Relaxed structures from a DFT study of the 30° Shockley partial in SiC (F-43m)

They can include metastable forms and reference structures, such as a clean host or a free molecule. Learned potentials proposed many of the starting structures, and made any amorphous part.

A clean dipole's atoms and cell (144 C and 144 Si atoms), relaxed in r2SCAN:
288
Lattice="16.4965 -15.1155 0.7512 15.6266 15.1155 -0.6638 0 0 6.1609" pbc="T T T"
C 9.608 7.229 -0.273
Si 20.341 5.346 -0.167
C 20.322 7.225 -0.173
Si 11.405 7.853 -0.189
Si 22.092 7.859 -0.229
C 11.424 9.747 -0.169
C 16.854 2.196 -0.055
Si 13.273 2.824 -0.092
Si 18.618 2.83 -0.08
C 13.223 4.71 -0.142
C 18.573 4.713 -0.125
Si 15.004 5.336 -0.122
C 14.987 7.223 -0.133
Si 16.767 7.849 -0.129
C 16.772 9.736 -0.104
Si 13.22 10.37 -0.108
Si 18.549 10.361 -0.123
C 18.57 12.246 -0.071
Si 11.668 0.299 0.041
C 13.269 12.261 -0.038
Si 15.068 12.897 -0.019
C 9.975 -0.363 0.115
Si 9.989 -2.253 0.229
Si 20.633 -2.188 0.179
C 22.52 -5.333 0.318
C 24.322 -2.761 0.333
Si 8.253 -4.816 0.366
Si 24.316 -4.682 0.387
C 8.274 -2.996 0.36
C 6.463 -5.392 0.453
Si 4.706 -2.235 0.547
Si 26.15 -2.174 0.652
C 4.736 -0.338 0.658
Si 3.049 0.318 0.744
C 31.684 -0.322 0.843
Si 29.93 0.317 0.896
C 3.237 2.21 0.913
C 26.305 -0.286 0.954
Si 5.059 2.82 0.974
Si 26.524 2.894 1.136
C 5.099 4.713 1.058
C 26.546 4.765 1.168
Si 6.904 5.319 1.189
Si 8.709 7.872 1.241
C 7.369 -0.503 1.259
C 8.786 2.145 1.317
C 24.752 2.347 1.256
C 10.525 4.701 1.328
Si 22.995 5.387 1.286
C 22.984 7.255 1.294
Si 10.566 2.809 1.384
Si 21.272 2.845 1.4
C 15.904 4.71 1.426
C 21.236 4.728 1.364
Si 12.314 5.333 1.381
Si 17.678 5.338 1.416
C 12.305 7.224 1.365
C 17.658 7.222 1.407
Si 19.433 7.849 1.378
Si 14.093 7.851 1.405
C 14.106 9.741 1.432
C 19.431 9.73 1.399
Si 15.893 10.368 1.447
C 23.088 -0.31 1.49
C 14.181 2.194 1.472
C 19.516 2.204 1.465
Si 15.952 2.824 1.473
C 15.934 12.259 1.509
Si 17.721 12.894 1.496
C 12.525 -0.326 1.619
C 17.845 -0.318 1.583
Si 9.001 0.268 1.571
Si 14.28 0.309 1.582
Si 19.601 0.32 1.55
Si 24.728 0.528 1.591
C 14.403 -12.903 1.692
Si 16.186 -12.273 1.671
C 16.232 -10.382 1.731
Si 18.018 -9.755 1.742
Si 16.22 -4.72 1.738
C 16.173 -2.834 1.688
Si 12.61 -2.211 1.706
Si 17.943 -2.203 1.684
Si 12.691 -9.737 1.779
C 12.691 -7.857 1.797
C 18.032 -7.864 1.765
Si 14.465 -7.232 1.765
Si 19.82 -7.239 1.8
C 14.446 -5.348 1.752
C 19.811 -5.347 1.781
Si 10.888 -4.735 1.816
Si 21.598 -4.712 1.829
C 10.855 -2.853 1.78
C 21.557 -2.823 1.763
Si 7.359 -2.304 1.841
Si 23.335 -2.159 1.785
C 23.416 -7.886 1.919
Si 9.136 -7.248 1.896
C 9.125 -5.38 1.909
C 25.221 -5.331 1.964
Si 5.576 -4.764 2.008
C 5.59 -2.893 2.037
Si 27.027 -4.727 2.111
Si 5.798 0.273 2.114
C 27.067 -2.834 2.187
Si 28.885 -2.217 2.262
C 2.19 -0.327 2.277
Si 0.443 0.314 2.327
C 29.031 -0.322 2.415
Si 27.298 0.323 2.503
C 5.989 2.153 2.505
C 27.379 2.225 2.645
Si 25.661 5.385 2.731
Si 7.817 2.744 2.78
Si 23.891 2.947 2.825
C 7.814 4.663 2.766
C 23.877 4.8 2.815
Si 9.607 5.32 2.841
C 9.609 7.228 2.808
C 22.164 2.224 2.94
C 13.22 4.706 2.938
Si 20.343 5.349 2.912
C 14.988 7.223 2.948
C 20.324 7.229 2.907
Si 11.404 7.854 2.891
Si 22.095 7.867 2.851
C 11.421 9.75 2.913
Si 22.224 0.332 3.041
C 11.483 2.183 2.967
C 16.857 2.197 3.024
Si 13.266 2.818 2.991
Si 18.619 2.831 2.999
C 18.575 4.715 2.955
Si 15.003 5.335 2.959
Si 16.769 7.851 2.952
C 16.778 9.739 2.976
Si 13.217 10.371 2.974
Si 18.559 10.366 2.957
C 13.26 12.263 3.046
C 18.601 12.258 3.007
C 15.192 -0.321 3.128
C 20.487 -0.31 3.118
Si 11.585 0.301 3.133
Si 16.945 0.311 3.109
Si 15.058 12.897 3.064
C 17.06 -12.905 3.201
Si 18.857 -12.276 3.212
C 13.511 -2.841 3.245
C 18.855 -2.833 3.249
Si 15.272 -2.206 3.216
C 9.791 -0.344 3.216
Si 13.53 -12.266 3.252
C 13.568 -10.376 3.303
C 18.906 -10.384 3.283
Si 20.702 -9.763 3.338
Si 15.347 -9.75 3.28
C 15.355 -7.861 3.301
Si 11.803 -7.236 3.349
Si 17.136 -7.235 3.301
C 11.786 -5.358 3.341
C 17.121 -5.347 3.287
Si 13.553 -4.724 3.293
Si 18.902 -4.72 3.304
Si 9.944 -2.22 3.314
Si 20.629 -2.194 3.264
C 10.032 -7.866 3.409
C 20.722 -7.866 3.355
Si 22.517 -7.239 3.431
C 22.522 -5.33 3.397
C 24.332 -2.75 3.41
C 6.456 -5.375 3.533
Si 8.218 -4.736 3.452
Si 24.319 -4.678 3.466
C 8.18 -2.818 3.452
Si 4.768 -2.244 3.623
Si 26.18 -2.186 3.73
C 4.948 -0.35 3.714
Si 3.147 0.302 3.806
C 31.656 -0.323 3.929
C 26.421 -0.318 4.046
Si 29.908 0.317 3.987
Si 24.775 0.527 3.956
C 3.261 2.197 3.987
Si 5.074 2.809 4.047
C 5.105 4.708 4.131
Si 26.538 2.901 4.221
C 24.782 2.341 4.342
C 26.551 4.77 4.25
Si 6.907 5.318 4.266
Si 8.709 7.873 4.32
C 8.751 2.126 4.416
C 10.518 4.692 4.411
C 21.234 4.729 4.445
Si 22.993 5.39 4.373
C 12.303 7.221 4.444
C 22.983 7.257 4.375
C 19.512 2.205 4.545
Si 10.552 2.795 4.471
Si 21.268 2.846 4.484
C 15.904 4.709 4.506
Si 12.311 5.329 4.462
Si 17.678 5.338 4.496
C 17.658 7.221 4.487
Si 14.092 7.849 4.485
Si 19.432 7.848 4.459
C 14.107 9.739 4.51
C 19.428 9.727 4.483
Si 15.894 10.368 4.525
C 23.198 -0.273 4.596
Si 14.284 0.308 4.644
Si 19.589 0.32 4.64
C 14.183 2.194 4.55
Si 15.953 2.824 4.552
C 15.936 12.258 4.583
Si 17.723 12.895 4.568
C 12.533 -0.329 4.667
C 17.837 -0.319 4.668
C 14.395 -12.902 4.773
Si 16.181 -12.271 4.752
C 16.229 -10.381 4.811
Si 18.016 -9.752 4.823
C 18.032 -7.861 4.845
Si 14.466 -7.231 4.847
C 14.446 -5.347 4.835
Si 16.22 -4.72 4.82
C 10.856 -2.858 4.835
C 16.172 -2.835 4.771
C 21.574 -2.809 4.843
Si 12.61 -2.213 4.773
Si 17.94 -2.203 4.766
Si 8.929 0.261 4.823
Si 12.694 -9.734 4.861
C 12.693 -7.855 4.88
Si 19.821 -7.235 4.881
C 19.815 -5.342 4.861
Si 10.889 -4.738 4.883
Si 21.605 -4.705 4.909
Si 23.364 -2.141 4.872
C 23.417 -7.887 4.997
Si 9.136 -7.25 4.957
C 9.126 -5.384 4.954
C 25.219 -5.331 5.044
Si 5.573 -4.77 5.1
C 5.577 -2.902 5.15
Si 7.337 -2.297 5.102
Si 27.025 -4.728 5.197
C 27.062 -2.835 5.281
C 2.203 -0.324 5.321
Si 28.878 -2.21 5.351
Si 0.451 0.314 5.383
Si 5.721 0.29 5.367
C 29.007 -0.316 5.518
Si 27.251 0.336 5.604
C 5.957 2.177 5.603
C 7.34 -0.491 5.682
C 27.379 2.229 5.731
C 7.808 4.672 5.848
Si 25.657 5.388 5.811
Si 7.798 2.759 5.871
Si 23.896 2.906 5.893
C 23.881 4.778 5.89
Si 9.605 5.322 5.922
C 11.5 2.185 6.045
C 22.161 2.225 6.016
Si 22.258 0.343 6.103
C 15.175 -0.32 6.211
C 20.503 -0.304 6.182
Si 16.936 0.31 6.191
C 17.064 -12.905 6.275
Si 13.528 -12.267 6.336
Si 18.861 -12.276 6.287
C 13.501 -2.836 6.326
C 18.858 -2.831 6.327
Si 15.265 -2.205 6.297
C 13.568 -10.377 6.385
C 18.907 -10.385 6.358
Si 20.704 -9.768 6.415
Si 15.347 -9.75 6.362
C 15.356 -7.862 6.382
C 20.722 -7.869 6.434
Si 11.798 -7.232 6.43
Si 17.137 -7.235 6.382
C 11.777 -5.351 6.422
C 17.123 -5.347 6.368
Si 13.547 -4.721 6.374
Si 18.904 -4.718 6.384
C 10.024 -7.854 6.49
Si 22.517 -7.242 6.51

A clean dipole's atoms and cell (144 C and 144 Si atoms), relaxed in r2SCAN:
288
Lattice="16.5714 -15.1162 0.8806 15.5498 15.1162 -0.7956 0 0 6.1609" pbc="T T T"
Si 10.246 7.844 -0.286
Si 20.943 7.875 -0.264
C 10.264 9.743 -0.268
C 12.053 4.677 -0.221
C 17.427 4.719 -0.173
Si 13.841 5.32 -0.188
Si 19.196 5.356 -0.208
C 13.83 7.211 -0.207
C 19.173 7.238 -0.219
Si 15.614 7.849 -0.193
C 15.624 9.74 -0.177
C 20.936 9.749 -0.242
Si 12.06 10.364 -0.197
Si 17.405 10.376 -0.184
C 17.44 12.266 -0.142
Si 13.9 12.894 -0.109
C 12.437 -2.865 0.242
Si 14.189 -2.218 0.181
Si 19.535 -2.185 0.195
Si 10.486 0.256 0.211
Si 12.481 -4.746 0.299
C 23.239 -2.745 0.34
C 10.719 -5.39 0.365
Si 23.232 -4.671 0.4
Si 7.161 -4.764 0.504
C 7.155 -2.897 0.547
Si 8.914 -2.299 0.503
Si 3.672 -2.209 0.629
C 28.672 -2.858 0.747
Si 25.086 -2.188 0.666
C 3.758 -0.313 0.699
Si 7.279 0.292 0.748
Si 2.001 0.321 0.75
C 30.563 -0.326 0.867
Si 28.805 0.309 0.914
Si 23.665 0.529 0.866
Si 3.899 2.847 0.885
C 25.31 -0.319 0.97
C 7.498 2.18 0.965
C 28.894 2.204 1.013
Si 5.737 5.357 1.013
C 8.9 -0.49 1.074
Si 25.408 2.899 1.122
C 25.41 4.768 1.145
C 23.652 2.346 1.239
Si 9.337 2.754 1.239
C 9.342 4.666 1.213
C 20.089 4.736 1.327
Si 11.141 5.304 1.293
Si 21.847 5.395 1.263
C 11.143 7.204 1.272
C 16.508 7.227 1.347
C 21.831 7.262 1.264
Si 12.934 7.838 1.325
Si 18.283 7.862 1.329
C 12.951 9.732 1.344
C 18.284 9.747 1.346
Si 20.057 10.379 1.313
C 13.042 2.176 1.414
C 18.379 2.21 1.435
Si 14.809 2.821 1.425
Si 20.134 2.853 1.375
C 14.753 4.706 1.366
Si 16.528 5.342 1.364
Si 14.739 10.367 1.369
C 14.781 12.259 1.418
Si 16.571 12.902 1.416
C 22.09 -0.267 1.507
C 16.725 -0.317 1.589
Si 13.225 0.293 1.587
Si 18.475 0.326 1.551
C 18.673 -12.899 1.745
C 15.086 -2.84 1.739
Si 16.848 -2.201 1.711
C 11.534 -0.37 1.667
Si 15.124 -12.278 1.779
C 15.164 -10.388 1.822
C 20.512 -10.376 1.827
Si 16.945 -9.75 1.812
C 16.958 -7.86 1.825
Si 18.741 -7.223 1.835
C 13.372 -5.36 1.841
C 18.732 -5.332 1.812
Si 15.141 -4.725 1.8
Si 20.517 -4.69 1.844
C 20.481 -2.798 1.774
Si 11.566 -2.259 1.794
Si 22.269 -2.132 1.798
Si 11.631 -9.746 1.886
C 11.623 -7.867 1.904
C 22.327 -7.858 1.909
Si 13.395 -7.243 1.855
Si 9.844 -4.819 1.935
C 9.852 -2.997 1.924
Si 8.061 -7.254 1.999
Si 24.121 -7.239 2.003
C 8.054 -5.389 2.017
C 24.135 -5.327 1.981
Si 25.94 -4.732 2.142
Si 6.282 -2.228 2.105
C 4.519 -2.855 2.151
C 25.971 -2.838 2.219
C 6.294 -0.331 2.202
Si 27.787 -2.217 2.295
C 1.112 -0.317 2.289
Si 4.604 0.326 2.278
C 27.901 -0.322 2.447
Si 31.47 0.312 2.414
C 4.776 2.219 2.427
Si 26.142 0.331 2.524
Si 6.597 2.825 2.494
C 26.249 2.225 2.634
Si 28.025 2.839 2.573
C 6.63 4.719 2.571
Si 8.436 5.315 2.713
Si 24.515 5.381 2.708
C 8.45 7.226 2.695
C 8.927 -0.505 2.812
C 10.328 2.138 2.849
Si 22.765 2.909 2.791
C 22.738 4.78 2.781
Si 10.246 7.842 2.795
Si 20.943 7.879 2.817
C 10.266 9.74 2.812
C 20.938 9.753 2.835
C 21.031 2.231 2.91
Si 12.107 2.799 2.914
C 12.061 4.687 2.857
C 17.426 4.719 2.909
Si 13.845 5.325 2.892
Si 19.195 5.356 2.873
C 13.832 7.215 2.873
C 19.174 7.239 2.861
Si 15.615 7.851 2.887
C 15.624 9.741 2.905
Si 12.062 10.362 2.882
Si 17.405 10.377 2.898
C 17.439 12.266 2.943
Si 21.146 0.35 3.012
C 15.717 2.194 2.988
Si 17.48 2.835 2.966
Si 13.903 12.893 2.969
C 19.394 -0.297 3.095
Si 10.558 0.264 3.119
Si 15.832 0.31 3.12
C 14.083 -0.331 3.168
C 16.004 -12.907 3.304
Si 17.79 -12.27 3.297
C 17.834 -10.378 3.346
C 16.045 -5.349 3.343
Si 17.82 -4.712 3.337
C 12.437 -2.86 3.348
C 17.768 -2.826 3.27
Si 14.189 -2.215 3.275
Si 19.538 -2.179 3.269
C 12.506 -10.389 3.408
Si 14.281 -9.758 3.373
Si 19.622 -9.745 3.368
C 14.286 -7.872 3.386
C 19.639 -7.85 3.383
Si 16.062 -7.236 3.364
Si 21.43 -7.218 3.432
C 21.432 -5.315 3.409
Si 12.48 -4.743 3.393
C 23.23 -2.755 3.424
Si 8.935 -2.304 3.402
C 8.956 -7.865 3.522
Si 10.735 -7.258 3.469
C 10.717 -5.387 3.479
Si 23.229 -4.675 3.482
Si 7.164 -4.758 3.573
C 7.167 -2.888 3.596
Si 3.67 -2.21 3.717
Si 25.058 -2.177 3.749
Si 7.352 0.277 3.656
C 28.676 -2.862 3.824
C 3.747 -0.316 3.814
C 30.572 -0.326 3.94
Si 1.996 0.321 3.854
C 25.201 -0.289 4.039
Si 28.817 0.31 3.984
C 7.528 2.158 4.027
Si 3.896 2.848 3.971
C 28.897 2.206 4.092
Si 5.735 5.361 4.097
Si 25.394 2.889 4.199
C 25.405 4.759 4.227
C 23.623 2.346 4.315
Si 9.356 2.74 4.309
C 9.347 4.658 4.292
Si 21.85 5.395 4.335
C 21.833 7.265 4.34
C 14.75 4.702 4.447
C 20.092 4.737 4.407
Si 11.143 5.302 4.373
Si 16.527 5.34 4.445
C 11.143 7.203 4.353
C 16.508 7.228 4.427
Si 12.933 7.838 4.406
Si 18.285 7.863 4.409
C 12.95 9.732 4.425
C 18.29 9.751 4.426
Si 14.737 10.366 4.45
Si 20.066 10.384 4.394
C 13.025 2.174 4.497
C 18.385 2.211 4.515
Si 14.802 2.816 4.507
Si 20.139 2.853 4.453
C 14.776 12.258 4.5
Si 16.563 12.901 4.497
C 21.979 -0.305 4.563
Si 18.493 0.327 4.623
C 16.749 -0.318 4.667
Si 13.141 0.295 4.679
Si 23.62 0.529 4.663
C 18.67 -12.898 4.832
C 15.097 -2.844 4.819
Si 16.857 -2.202 4.79
C 11.351 -0.35 4.767
Si 15.125 -12.276 4.858
C 15.165 -10.387 4.902
C 20.51 -10.375 4.913
Si 16.945 -9.75 4.892
C 16.956 -7.861 4.905
Si 13.398 -7.249 4.935
Si 18.739 -7.225 4.915
C 13.38 -5.368 4.921
C 18.727 -5.336 4.892
Si 15.147 -4.728 4.88
Si 20.51 -4.698 4.924
C 20.463 -2.812 4.855
Si 11.522 -2.226 4.878
Si 22.239 -2.152 4.871
Si 11.63 -9.756 4.966
C 11.629 -7.885 4.984
C 22.326 -7.855 4.991
Si 9.809 -4.74 5.021
C 9.759 -2.823 5.015
Si 8.063 -7.244 5.079
Si 24.121 -7.238 5.084
C 8.046 -5.371 5.098
C 24.136 -5.327 5.061
Si 25.942 -4.731 5.218
C 4.55 -2.843 5.23
Si 6.343 -2.237 5.181
C 25.977 -2.837 5.288
C 6.506 -0.343 5.259
Si 4.701 0.311 5.341
Si 27.794 -2.223 5.369
C 1.091 -0.319 5.373
C 27.926 -0.329 5.508
Si 31.458 0.313 5.496
C 4.8 2.207 5.501
Si 26.189 0.318 5.587
Si 6.612 2.814 5.568
C 6.636 4.714 5.645
C 26.251 2.219 5.71
Si 28.027 2.839 5.652
Si 8.438 5.315 5.79
Si 24.517 5.386 5.787
C 8.451 7.225 5.774
C 10.293 2.118 5.948
Si 22.76 2.952 5.881
C 22.733 4.805 5.865
C 21.034 2.231 5.996
Si 12.093 2.784 6.001
Si 17.481 2.834 6.044
Si 21.112 0.339 6.111
C 15.719 2.194 6.065
C 14.091 -0.334 6.214
C 19.378 -0.303 6.195
Si 15.836 0.309 6.181
C 16 -12.906 6.386
Si 17.787 -12.268 6.379
C 17.832 -10.376 6.427
Si 19.62 -9.742 6.449
Si 16.062 -7.237 6.446
C 16.044 -5.35 6.426
Si 17.819 -4.713 6.42
C 17.766 -2.828 6.355
C 12.506 -10.39 6.49
Si 14.282 -9.759 6.454
C 14.286 -7.872 6.469
C 19.639 -7.847 6.464
Si 10.736 -7.259 6.53
Si 21.43 -7.215 6.513
C 21.434 -5.311 6.489
C 8.957 -7.862 6.599

A clean dipole's atoms and cell (142 C and 142 Si atoms, net moment 3 μB), relaxed in r2SCAN:
284
Lattice="16.5661 -15.0537 0.7794 15.491 15.0537 -0.9077 0 0 6.1609" pbc="T T T"
Si 10.21 7.81 -0.367
Si 20.895 7.839 -0.408
C 10.224 9.698 -0.359
C 20.894 9.727 -0.385
C 12 4.633 -0.308
C 17.37 4.704 -0.278
Si 13.793 5.289 -0.283
Si 19.144 5.336 -0.326
C 13.78 7.175 -0.307
C 19.121 7.22 -0.345
Si 15.563 7.816 -0.303
C 15.573 9.701 -0.292
Si 12.011 10.329 -0.304
Si 17.351 10.333 -0.307
C 17.388 12.219 -0.262
Si 17.433 2.823 -0.211
Si 13.839 12.846 -0.23
Si 15.797 0.307 -0.074
Si 21.154 0.381 -0.084
C 19.366 -0.283 -0.039
C 12.422 -2.853 0.138
Si 14.177 -2.212 0.072
Si 19.533 -2.154 0.086
C 23.2 -2.732 0.214
C 10.696 -5.326 0.302
Si 23.199 -4.644 0.26
Si 8.935 -2.164 0.333
Si 7.177 -4.724 0.453
C 7.186 -2.826 0.499
C 28.615 -2.84 0.526
Si 25.017 -2.156 0.452
Si 3.671 -2.203 0.624
C 30.506 -0.318 0.636
C 3.776 -0.315 0.737
C 25.315 -0.326 0.663
Si 28.731 0.316 0.666
Si 7.333 0.242 0.762
Si 2.002 0.32 0.764
C 28.836 2.207 0.793
C 7.505 2.122 0.949
Si 3.886 2.836 0.881
Si 25.343 2.835 0.915
C 25.337 4.732 0.958
Si 5.719 5.327 0.991
C 23.571 2.393 1.086
C 9.314 4.618 1.149
Si 21.799 5.346 1.109
C 21.778 7.231 1.113
Si 9.308 2.716 1.176
C 20.029 4.727 1.208
Si 11.102 5.27 1.212
C 11.102 7.162 1.189
C 16.455 7.199 1.235
Si 12.887 7.805 1.227
Si 18.232 7.831 1.205
C 12.903 9.692 1.238
C 18.236 9.714 1.22
Si 20.008 10.335 1.177
C 12.973 2.149 1.322
C 18.325 2.209 1.339
Si 14.758 2.8 1.331
Si 20.086 2.846 1.274
C 14.696 4.677 1.269
Si 16.477 5.317 1.259
Si 14.685 10.326 1.254
C 14.726 12.212 1.299
Si 16.508 12.849 1.296
C 11.361 -0.385 1.495
C 16.698 -0.311 1.489
C 21.913 -0.278 1.496
Si 13.127 0.284 1.458
Si 18.467 0.331 1.475
C 18.667 -12.846 1.641
C 15.072 -2.827 1.624
Si 16.841 -2.187 1.601
Si 15.114 -12.225 1.672
C 15.156 -10.338 1.72
C 20.495 -10.337 1.715
Si 16.93 -9.707 1.704
C 16.943 -7.822 1.716
Si 18.723 -7.186 1.719
C 13.361 -5.338 1.739
C 18.713 -5.301 1.695
Si 15.133 -4.707 1.69
Si 20.501 -4.657 1.721
C 20.461 -2.77 1.663
Si 11.541 -2.248 1.677
Si 22.274 -2.096 1.699
Si 11.614 -9.714 1.798
C 11.608 -7.827 1.821
C 22.302 -7.835 1.778
Si 13.383 -7.219 1.758
C 24.097 -5.31 1.831
C 9.78 -2.82 1.847
Si 8.06 -7.223 1.943
Si 24.089 -7.209 1.852
Si 9.804 -4.722 1.862
Si 25.896 -4.701 1.949
C 8.049 -5.338 1.968
C 25.918 -2.822 2.002
C 4.543 -2.835 2.136
Si 6.306 -2.224 2.084
Si 27.719 -2.193 2.071
C 27.838 -0.306 2.185
Si 31.397 0.314 2.191
Si 26.041 0.357 2.243
C 1.112 -0.315 2.29
C 6.439 -0.347 2.271
Si 4.666 0.32 2.297
C 4.784 2.197 2.418
C 26.2 2.227 2.423
Si 27.958 2.832 2.358
Si 6.586 2.784 2.484
C 6.619 4.671 2.543
Si 24.45 5.339 2.529
C 22.679 4.746 2.625
C 8.421 7.183 2.638
Si 22.71 2.832 2.672
Si 8.412 5.284 2.656
C 19.121 7.219 2.736
Si 10.21 7.81 2.714
Si 20.895 7.839 2.673
C 10.224 9.699 2.722
C 20.894 9.727 2.696
C 10.225 2.053 2.782
C 20.957 2.241 2.818
Si 12.049 2.745 2.833
C 12 4.633 2.773
C 17.37 4.704 2.802
Si 13.793 5.289 2.797
Si 19.144 5.336 2.754
C 13.78 7.175 2.774
Si 15.563 7.816 2.777
C 15.573 9.701 2.788
Si 12.011 10.329 2.777
Si 17.351 10.333 2.773
C 17.388 12.219 2.819
C 15.661 2.183 2.89
Si 17.433 2.823 2.868
Si 13.839 12.846 2.85
C 14.029 -0.337 3.023
C 19.366 -0.281 3.04
Si 10.44 0.172 3.01
Si 15.797 0.307 3.006
Si 21.157 0.383 3.031
C 15.999 -12.849 3.197
Si 17.776 -12.218 3.191
C 17.821 -10.333 3.238
C 16.029 -5.322 3.234
Si 17.808 -4.683 3.224
C 12.422 -2.853 3.219
C 17.751 -2.805 3.161
Si 14.177 -2.212 3.153
Si 19.533 -2.152 3.171
C 12.499 -10.333 3.318
Si 14.268 -9.717 3.274
Si 19.601 -9.701 3.254
C 14.274 -7.833 3.288
C 19.619 -7.815 3.265
Si 16.048 -7.204 3.258
Si 21.406 -7.185 3.303
C 21.408 -5.292 3.281
Si 12.472 -4.73 3.284
Si 23.199 -4.644 3.34
C 23.2 -2.738 3.295
Si 10.716 -7.217 3.38
C 10.696 -5.326 3.382
Si 8.935 -2.164 3.414
C 8.948 -7.828 3.459
Si 7.177 -4.724 3.534
Si 25.017 -2.14 3.538
C 7.186 -2.826 3.58
C 28.615 -2.84 3.606
Si 3.671 -2.203 3.704
C 25.28 -0.323 3.748
C 30.505 -0.319 3.716
Si 28.731 0.315 3.747
C 3.776 -0.315 3.817
Si 7.333 0.242 3.843
Si 2.003 0.32 3.845
C 28.837 2.206 3.874
C 7.505 2.122 4.03
Si 3.886 2.836 3.962
Si 25.31 2.835 4
C 25.343 4.736 4.039
Si 5.719 5.327 4.072
C 23.577 2.335 4.166
C 9.314 4.618 4.23
Si 21.8 5.344 4.19
C 21.779 7.229 4.194
Si 9.308 2.716 4.256
C 14.696 4.677 4.349
C 20.029 4.727 4.289
Si 11.102 5.27 4.292
Si 16.477 5.317 4.339
C 11.102 7.162 4.269
C 16.455 7.199 4.316
Si 12.887 7.805 4.307
Si 18.232 7.831 4.286
C 12.903 9.692 4.318
C 18.236 9.714 4.3
Si 14.685 10.326 4.335
Si 20.008 10.336 4.257
C 12.973 2.149 4.403
C 18.322 2.209 4.42
Si 14.758 2.8 4.412
Si 20.081 2.847 4.354
C 14.726 12.212 4.379
Si 16.508 12.849 4.377
Si 13.127 0.284 4.539
C 11.361 -0.385 4.576
C 16.699 -0.311 4.569
C 21.945 -0.279 4.575
Si 18.466 0.331 4.554
C 18.667 -12.845 4.722
C 15.072 -2.827 4.705
C 20.46 -2.778 4.743
Si 16.84 -2.188 4.682
Si 15.114 -12.225 4.752
C 15.155 -10.339 4.801
C 20.495 -10.337 4.795
Si 16.93 -9.708 4.785
C 16.942 -7.823 4.796
Si 13.383 -7.217 4.838
Si 18.722 -7.187 4.799
C 13.362 -5.337 4.819
C 18.711 -5.304 4.776
Si 15.133 -4.707 4.771
Si 20.498 -4.659 4.8
Si 11.541 -2.248 4.757
Si 22.269 -2.082 4.771
Si 11.612 -9.712 4.879
C 11.61 -7.824 4.902
C 22.302 -7.835 4.859
Si 24.089 -7.209 4.932
C 24.097 -5.309 4.911
Si 9.804 -4.722 4.942
C 9.78 -2.82 4.927
Si 8.06 -7.223 5.023
C 8.049 -5.338 5.048
Si 25.896 -4.703 5.03
C 25.919 -2.826 5.083
C 4.542 -2.835 5.217
Si 6.306 -2.223 5.164
Si 27.72 -2.193 5.151
C 27.844 -0.307 5.269
Si 31.396 0.314 5.271
Si 26.048 0.355 5.29
C 1.112 -0.315 5.37
C 6.439 -0.347 5.351
Si 4.666 0.32 5.378
Si 27.958 2.832 5.436
C 4.784 2.197 5.498
C 26.202 2.226 5.498
Si 6.586 2.784 5.565
C 6.619 4.671 5.624
Si 24.45 5.338 5.604
Si 22.711 2.828 5.696
C 22.679 4.744 5.713
Si 8.412 5.283 5.737
C 8.421 7.182 5.718
C 10.225 2.053 5.863
C 20.958 2.239 5.894
Si 12.049 2.745 5.913
C 15.661 2.183 5.971
C 14.029 -0.337 6.103
Si 10.44 0.172 6.091
C 17.75 -2.805 6.242
C 15.999 -12.849 6.278
Si 17.776 -12.218 6.271
C 17.821 -10.333 6.319
Si 19.602 -9.701 6.334
C 19.62 -7.815 6.346
Si 16.048 -7.204 6.338
C 16.029 -5.322 6.315
Si 17.807 -4.684 6.303
C 12.499 -10.333 6.398
Si 14.268 -9.717 6.354
C 14.274 -7.833 6.369
Si 21.407 -7.184 6.384
C 21.408 -5.29 6.362
Si 12.472 -4.73 6.365
C 8.948 -7.828 6.54
Si 10.716 -7.217 6.46

The stacking fault alone (6 C and 6 Si atoms), relaxed in r2SCAN:
12
Lattice="2.6678 0 1.5402 -0.8892 15.1071 -1.5402 0 0 3.0805" pbc="T T T"
Si 1.334 5.351 0.77
C 1.334 7.239 0.77
Si -0.445 10.381 0.77
C -0.445 12.269 0.77
Si 1.334 12.901 0.77
C 1.334 14.794 0.77
Si 0.444 0.317 2.31
C 0.444 2.21 2.31
Si 2.223 2.836 2.31
C 2.223 4.724 2.31
Si 0.444 7.866 2.31
C 0.444 9.755 2.31
